Relaxed structures: Zr4Ta2C5

Films of Zr4Ta2C5 were cut with (010) or (110) faces. Each has the bulk's composition, and bare surfaces. Indices refer to the conventional cell of the ordered crystal (C2/m). The in-plane lattice was held at the bulk's, and all atoms relaxed.

Zr4Ta2C5 (C2/m), relaxed in r2SCAN+D3(BJ)-ATM (our DFT code):
{"group": "C2/m", "cell": {"a": 5.694, "b": 9.733, "c": 5.679, "beta": 110.96}, "sites": [["C", "2a", 0, 0, 0], ["C", "4g", 0, 0.3394, 0], ["C", "4h", 0, 0.1578, 0.5], ["Ta", "4i", 0.2296, 0, 0.772], ["Zr", "8j", 0.2464, 0.1749, 0.2506]]}

Zr4Ta2C5 (C2/m), relaxed in LDA (SIESTA):
{"group": "C2/m", "cell": {"a": 5.636, "b": 9.626, "c": 5.619, "beta": 110.93}, "sites": [["C", "2a", 0, 0, 0], ["C", "4g", 0, 0.339, 0], ["C", "4h", 0, 0.158, 0.5], ["Ta", "4i", 0.2304, 0, 0.7715], ["Zr", "8j", 0.247, 0.1742, 0.2509]]}

The (010) surface of Zr4Ta2C5 (C2/m), 9.7 Å film, relaxed in r2SCAN (our DFT code):
22
Lattice="5.6918 -0.0042 0 -2.0398 5.3301 0 0 0 21.2138" pbc="T T F"
Zr 3.745 1.311 6.565
Zr -0.093 4.015 6.565
C 0 0 6.732
C 1.826 2.663 6.739
Ta 0.783 1.419 8.092
C -1.02 2.665 8.083
Ta 2.869 3.907 8.092
C 0 0 9.784
C 1.826 2.663 9.773
Zr 3.757 1.366 9.869
Zr -0.105 3.96 9.869
Zr 0.915 1.295 11.345
Zr 2.737 4.031 11.345
C 2.846 -0.002 11.441
C -1.02 2.665 11.43
C 0 0 13.13
Ta 3.889 1.242 13.122
Ta -0.237 4.084 13.122
C 2.846 -0.002 14.474
C -1.02 2.665 14.482
Zr 0.927 1.35 14.649
Zr 2.725 3.976 14.649

The (010) surface of Zr4Ta2C5 (C2/m), 9.7 Å film, relaxed in PBEsol (our DFT code):
22
Lattice="5.6474 -0.0009 0 -2.0207 5.2914 0 0 0 21.2138" pbc="T T F"
Zr 3.719 1.309 6.609
Zr -0.093 3.982 6.609
C 0 0 6.741
C 1.813 2.645 6.748
Ta 0.783 1.406 8.127
C -1.01 2.646 8.116
Ta 2.843 3.885 8.127
C 0 0 9.783
C 1.813 2.645 9.77
Zr 3.728 1.358 9.867
Zr -0.102 3.933 9.867
Zr 0.909 1.287 11.347
Zr 2.718 4.004 11.347
C 2.824 0 11.444
C -1.01 2.646 11.43
C 0 0 13.098
Ta 3.854 1.239 13.087
Ta -0.227 4.051 13.087
C 2.824 0 14.466
C -1.01 2.646 14.473
Zr 0.918 1.336 14.605
Zr 2.709 3.954 14.605

The (010) surface of Zr4Ta2C5 (C2/m), 9.7 Å film, relaxed in r2SCAN+D3(BJ)-ATM (our DFT code):
22
Lattice="5.6799 -0.0025 0 -2.0339 5.3194 0 0 0 21.2138" pbc="T T F"
Zr 3.737 1.309 6.571
Zr -0.091 4.008 6.571
C 0 0 6.735
C 1.823 2.658 6.743
Ta 0.783 1.415 8.099
C -1.017 2.66 8.09
Ta 2.863 3.902 8.099
C 0 0 9.785
C 1.823 2.658 9.773
Zr 3.749 1.364 9.868
Zr -0.103 3.953 9.868
Zr 0.914 1.293 11.345
Zr 2.732 4.024 11.345
C 2.84 -0.001 11.441
C -1.017 2.66 11.429
C 0 0 13.124
Ta 3.88 1.242 13.115
Ta -0.234 4.075 13.115
C 2.84 -0.001 14.471
C -1.017 2.66 14.479
Zr 0.926 1.348 14.643
Zr 2.72 3.969 14.643

The (010) surface of Zr4Ta2C5 (C2/m), 9.7 Å film, relaxed in LDA (SIESTA):
22
Lattice="5.619 -0.002 0 -2.0117 5.2638 0 0 0 21.2138" pbc="T T F"
Zr 3.698 1.296 6.634
Zr -0.09 3.966 6.634
C 0 0 6.767
C 1.804 2.631 6.77
Ta 0.779 1.4 8.142
C -1.006 2.632 8.128
Ta 2.829 3.862 8.142
C 0 0 9.787
C 1.804 2.631 9.772
Zr 3.709 1.346 9.868
Zr -0.101 3.916 9.868
Zr 0.905 1.284 11.345
Zr 2.703 3.978 11.345
C 2.809 -0.001 11.441
C -1.006 2.632 11.426
C 0 0 13.085
Ta 3.834 1.23 13.072
Ta -0.227 4.032 13.072
C 2.809 -0.001 14.444
C -1.006 2.632 14.447
Zr 0.915 1.334 14.58
Zr 2.692 3.928 14.58

The (110) surface of Zr4Ta2C5 (C2/m), 9.3 Å film, relaxed in r2SCAN (our DFT code):
22
Lattice="5.6918 -0.002 0 -1.0199 5.559 0 0 0 21.5532" pbc="T T F"
Zr 1.984 2.041 6.569
C 1.093 0.047 6.946
Ta 4.854 3.651 7.518
C 3.8 1.664 7.623
Zr 1.924 5.122 8.101
C 0.995 2.964 8.376
Zr 0.042 0.91 8.715
C 3.879 4.334 9.173
Ta 2.741 2.382 9.564
C 2.025 0.341 10.033
Zr 0.1 3.856 10.417
Zr 2.951 5.131 11.137
C 2.046 3.087 11.52
Ta 1.33 1.046 11.989
C -0.828 4.653 12.381
Zr 4.028 2.518 12.838
C 3.075 0.464 13.178
Zr 1.127 3.865 13.452
C 0.271 1.764 13.931
Ta 3.888 5.334 14.035
C 2.977 3.381 14.607
Zr 2.087 1.387 14.985

The (110) surface of Zr4Ta2C5 (C2/m), 9.3 Å film, relaxed in PBEsol (our DFT code):
22
Lattice="5.6474 -0.0004 0 -1.0104 5.5159 0 0 0 21.5532" pbc="T T F"
Zr 1.947 2.025 6.599
C 1.088 0.048 6.964
Ta 4.835 3.613 7.539
C 3.776 1.653 7.634
Zr 1.919 5.084 8.129
C 0.999 2.947 8.405
Zr 0.053 0.9 8.747
C 3.849 4.304 9.189
Ta 2.737 2.368 9.57
C 2.01 0.332 10.035
Zr 0.103 3.818 10.415
Zr 2.927 5.101 11.138
C 2.029 3.071 11.519
Ta 1.302 1.035 11.983
C -0.819 4.615 12.364
Zr 3.987 2.503 12.806
C 3.04 0.456 13.148
Zr 1.11 3.835 13.424
C 0.264 1.75 13.919
Ta 3.842 5.305 14.014
C 2.951 3.355 14.589
Zr 2.093 1.378 14.954

The (110) surface of Zr4Ta2C5 (C2/m), 9.3 Å film, relaxed in r2SCAN+D3(BJ)-ATM (our DFT code):
22
Lattice="5.6799 -0.0012 0 -1.0169 5.5449 0 0 0 21.5532" pbc="T T F"
Zr 1.979 2.04 6.573
C 1.089 0.047 6.95
Ta 4.843 3.643 7.52
C 3.793 1.661 7.626
Zr 1.922 5.108 8.105
C 0.995 2.958 8.38
Zr 0.043 0.909 8.724
C 3.872 4.324 9.177
Ta 2.739 2.376 9.567
C 2.02 0.339 10.034
Zr 0.1 3.843 10.417
Zr 2.946 5.122 11.136
C 2.042 3.081 11.519
Ta 1.323 1.044 11.986
C -0.826 4.641 12.376
Zr 4.019 2.511 12.829
C 3.067 0.462 13.173
Zr 1.123 3.857 13.449
C 0.269 1.76 13.927
Ta 3.882 5.321 14.033
C 2.973 3.373 14.603
Zr 2.083 1.38 14.98

The (110) surface of Zr4Ta2C5 (C2/m), 9.3 Å film, relaxed in LDA (SIESTA):
22
Lattice="5.619 -0.001 0 -1.0058 5.486 0 0 0 21.5532" pbc="T T F"
Zr 1.926 2.016 6.621
C 1.079 0.041 6.978
C 3.758 1.647 7.648
Ta 4.812 3.59 7.558
Zr 1.91 5.054 8.142
C 0.994 2.931 8.422
Zr 0.05 0.892 8.761
C 3.826 4.276 9.198
Ta 2.723 2.354 9.577
C 1.999 0.33 10.037
Zr 0.1 3.792 10.418
Zr 2.913 5.078 11.135
C 2.019 3.054 11.516
Ta 1.296 1.029 11.977
C -0.813 4.594 12.355
Zr 3.969 2.492 12.792
C 3.025 0.453 13.132
Zr 1.103 3.816 13.411
C 0.261 1.737 13.905
Ta 3.82 5.279 13.995
C 2.94 3.343 14.575
Zr 2.093 1.368 14.932
